Relaxed structures: P4/nmm BaHBr(001) on Fd-3m Si(100)

4 cells of BaHBr(001) on 5 of Si(100), with [010] along [01-3]; the film is strained by −5.0% and −5.0% in the plane and +6.8% along its normal. The learned potential PET-MAD placed the film on the substrate, for up to three pairs of terminations. DFT then relaxed up to 6 Å on each side of the interface, with the rest of the substrate held and the rest of the film rigid, and the same atoms of each slab alone.

The interface (24 Ba, 24 Br, 34 H and 85 Si atoms), relaxed in r2SCAN+rVV10:
167
Lattice="3.8403 7.6806 0 -7.6806 3.8403 0 0 0 60.48" pbc="T T F"
H -1.918 1.659 6.954
H -5.758 5.5 6.954
H -1.918 5.5 6.954
H 1.923 5.5 6.954
H -1.918 9.34 6.954
H -5.766 3.691 8.104
H -1.926 3.691 8.104
H -5.766 7.531 8.104
H -1.926 7.531 8.104
H 1.915 7.531 8.104
Si -1.92 2.223 8.328
Si -5.761 6.063 8.328
Si -1.92 6.063 8.328
Si 1.92 6.063 8.328
Si -1.92 9.904 8.328
Si -0.001 1.895 9.619
Si -3.842 5.736 9.619
Si -0.001 5.736 9.619
Si -3.842 9.576 9.619
Si -0.001 9.576 9.619
Si -3.84 3.818 10.975
Si 0 3.818 10.975
Si -3.84 7.658 10.975
Si 0 7.658 10.975
Si -3.84 11.498 10.975
Si -5.761 3.842 12.331
Si -1.921 3.842 12.331
Si 1.92 3.842 12.331
Si -1.921 7.683 12.331
Si 1.92 7.683 12.331
Si -1.92 1.92 13.686
Si -5.76 5.76 13.686
Si -1.92 5.76 13.686
Si 1.92 5.76 13.686
Si -1.92 9.601 13.686
Si -3.84 1.92 15.044
Si 0 1.92 15.044
Si -3.84 5.76 15.044
Si 0 5.76 15.044
Si -3.84 9.601 15.044
Si 0 0 16.401
Si -3.84 3.84 16.401
Si 0 3.84 16.401
Si -3.84 7.681 16.401
Si 0 7.681 16.401
Si -5.76 3.84 17.759
Si -1.92 3.84 17.759
Si 1.92 3.84 17.759
Si -1.92 7.681 17.759
Si 1.92 7.681 17.759
Si -1.92 1.92 19.117
Si -5.76 5.76 19.117
Si -1.92 5.76 19.117
Si 1.92 5.76 19.117
Si -1.92 9.601 19.117
Si -3.84 1.92 20.475
Si 0 1.92 20.475
Si -3.84 5.76 20.475
Si 0 5.76 20.475
Si -3.84 9.601 20.475
Si 0 0 21.832
Si -3.84 3.84 21.832
Si 0 3.84 21.832
Si -3.84 7.681 21.832
Si 0 7.681 21.832
Si -5.76 3.84 23.19
Si -1.92 3.84 23.19
Si 1.92 3.84 23.19
Si -1.92 7.681 23.19
Si 1.92 7.681 23.19
Si -1.92 1.92 24.548
Si -5.76 5.76 24.548
Si -1.92 5.76 24.548
Si 1.92 5.76 24.548
Si -1.92 9.601 24.548
Si -0.005 1.973 25.906
Si -3.851 5.692 25.875
Si 0.007 9.529 25.892
Si -3.836 9.663 25.897
Si 0.011 5.768 25.964
Si -3.843 7.669 27.117
Si -3.888 3.743 27.227
Si -7.635 3.929 27.292
Si 0.028 3.85 27.351
Si 0.017 7.678 27.371
Si -1.993 3.769 28.614
Si -5.648 7.564 28.638
Si -2.018 7.772 28.584
Si -5.732 3.826 28.679
Si 1.965 7.826 28.747
Si -4.794 9.599 29.409
Si -2.767 5.778 29.547
Si -5.11 5.699 30.006
Si -2.53 9.601 29.974
Si -1.307 2.066 30.07
Br -3.388 2.239 31.93
Br -1.607 6.065 31.931
Br 2.183 4.375 32.414
Br -7.42 4.178 32.626
Ba -4.505 5.206 33.419
Ba -0.651 3.255 33.486
Ba -2.545 9.013 33.45
Ba 1.236 7.134 33.596
H -5.369 3.235 34.976
H -2.58 4.233 34.967
H 0.236 5.208 35.03
H -6.387 6.171 35.018
H -3.497 7.078 34.971
H -0.683 8.069 35.027
H -1.669 1.391 35.057
H -4.502 9.964 35.062
Ba -7.361 4.225 36.475
Ba -5.453 8.065 36.526
Ba -3.54 2.321 36.596
Ba -1.635 6.143 36.593
Br -0.658 3.268 37.777
Br -4.498 5.189 37.777
Br 1.263 7.109 37.777
Br -2.578 9.029 37.777
Br -3.537 2.308 40.061
Br -7.377 4.229 40.061
Br -1.617 6.149 40.061
Br -5.457 8.069 40.061
Ba -0.657 3.268 41.295
Ba -4.498 5.188 41.295
Ba 1.263 7.108 41.295
Ba -2.578 9.028 41.295
H -1.619 1.349 42.836
H -5.459 3.27 42.836
H -2.579 4.227 42.837
H 0.301 5.19 42.836
H -6.419 6.147 42.837
H -3.539 7.11 42.836
H -0.659 8.068 42.837
H -4.499 9.988 42.837
Ba -3.538 2.308 44.376
Ba -7.378 4.228 44.376
Ba -1.618 6.148 44.376
Ba -5.458 8.069 44.376
Br -0.658 3.268 45.611
Br -4.498 5.189 45.611
Br 1.263 7.109 45.611
Br -2.578 9.029 45.611
Br -3.537 2.308 47.895
Br -7.377 4.229 47.895
Br -1.617 6.149 47.895
Br -5.457 8.069 47.895
Ba -0.66 3.27 49.125
Ba -4.5 5.191 49.125
Ba 1.26 7.111 49.125
Ba -2.58 9.031 49.125
H -1.621 1.349 50.665
H -5.462 3.269 50.665
H -2.576 4.226 50.667
H 0.299 5.189 50.665
H -6.417 6.146 50.667
H -3.541 7.109 50.665
H -0.656 8.067 50.667
H -4.497 9.987 50.667
Ba -3.536 2.309 52.194
Ba -7.377 4.23 52.194
Ba -1.616 6.15 52.194
Ba -5.456 8.07 52.194
Br -0.656 3.271 53.531
Br -4.496 5.191 53.531
Br 1.264 7.111 53.531
Br -2.576 9.031 53.531

The strained slab of P4/nmm BaHBr(001) alone (24 Ba, 24 Br and 24 H atoms), relaxed in r2SCAN+rVV10:
72
Lattice="3.8403 7.6806 0 -7.6806 3.8403 0 0 0 34.56" pbc="T T F"
Br -3.529 2.3 6.62
Br -7.37 4.22 6.619
Br -1.609 6.139 6.618
Br -5.449 8.059 6.618
Ba -0.648 3.26 7.918
Ba -4.489 5.18 7.917
Ba 1.271 7.1 7.917
Ba -2.569 9.02 7.917
H -1.61 1.338 9.458
H -5.451 3.258 9.458
H -2.569 4.219 9.459
H 0.311 5.179 9.458
H -6.409 6.139 9.459
H -3.53 7.099 9.459
H -0.649 8.059 9.459
H -4.49 9.979 9.458
Ba -3.529 2.299 10.993
Ba -7.37 4.219 10.99
Ba -1.61 6.139 10.993
Ba -5.449 8.059 10.993
Br -0.649 3.258 12.223
Br -4.489 5.178 12.223
Br 1.271 7.098 12.223
Br -2.569 9.019 12.223
Br -3.528 2.298 14.506
Br -7.369 4.218 14.506
Br -1.608 6.138 14.506
Br -5.448 8.059 14.506
Ba -0.649 3.258 15.74
Ba -4.489 5.178 15.74
Ba 1.271 7.098 15.74
Ba -2.569 9.018 15.74
H -1.611 1.339 17.281
H -5.451 3.259 17.281
H -2.57 4.217 17.282
H 0.31 5.18 17.281
H -6.411 6.137 17.282
H -3.531 7.1 17.281
H -0.65 8.057 17.282
H -4.491 9.977 17.282
Ba -3.53 2.298 18.821
Ba -7.37 4.218 18.821
Ba -1.61 6.138 18.821
Ba -5.45 8.058 18.821
Br -0.649 3.258 20.056
Br -4.489 5.178 20.056
Br 1.271 7.098 20.056
Br -2.569 9.019 20.056
Br -3.528 2.298 22.34
Br -7.369 4.218 22.34
Br -1.608 6.138 22.34
Br -5.448 8.059 22.34
Ba -0.651 3.26 23.571
Ba -4.492 5.18 23.571
Ba 1.269 7.101 23.571
Ba -2.571 9.021 23.571
H -1.613 1.338 25.111
H -5.453 3.259 25.111
H -2.568 4.216 25.112
H 0.307 5.179 25.111
H -6.408 6.136 25.112
H -3.533 7.099 25.111
H -0.648 8.056 25.112
H -4.488 9.977 25.112
Ba -3.528 2.299 26.639
Ba -7.368 4.22 26.639
Ba -1.608 6.14 26.639
Ba -5.448 8.06 26.639
Br -0.647 3.261 27.976
Br -4.488 5.181 27.976
Br 1.273 7.101 27.976
Br -2.568 9.021 27.976
